Relaxed surfaces of TeS2 (P-3m1)

Miller indices refer to the conventional cell with roughly a = 3.7 Å, c = 5.8 Å. A slab's termination, or an adsorbate's site, needn't be the most stable one. Unless it was free, the lattice is the bulk crystal's, which may come from another functional.

A (0001) slab (6 S and 3 Te atoms), relaxed in r2SCAN+rVV10:
9
Lattice="3.7953 0 0 -1.8977 3.2869 0 0 0 29.1588" pbc="T T F"
S 1.898 1.096 7.131
Te 0 0 8.676
S 0 2.191 10.227
S 1.898 1.096 13.031
Te 0 0 14.579
S 0 2.191 16.128
S 1.898 1.096 18.931
Te 0 0 20.483
S 0 2.191 22.028
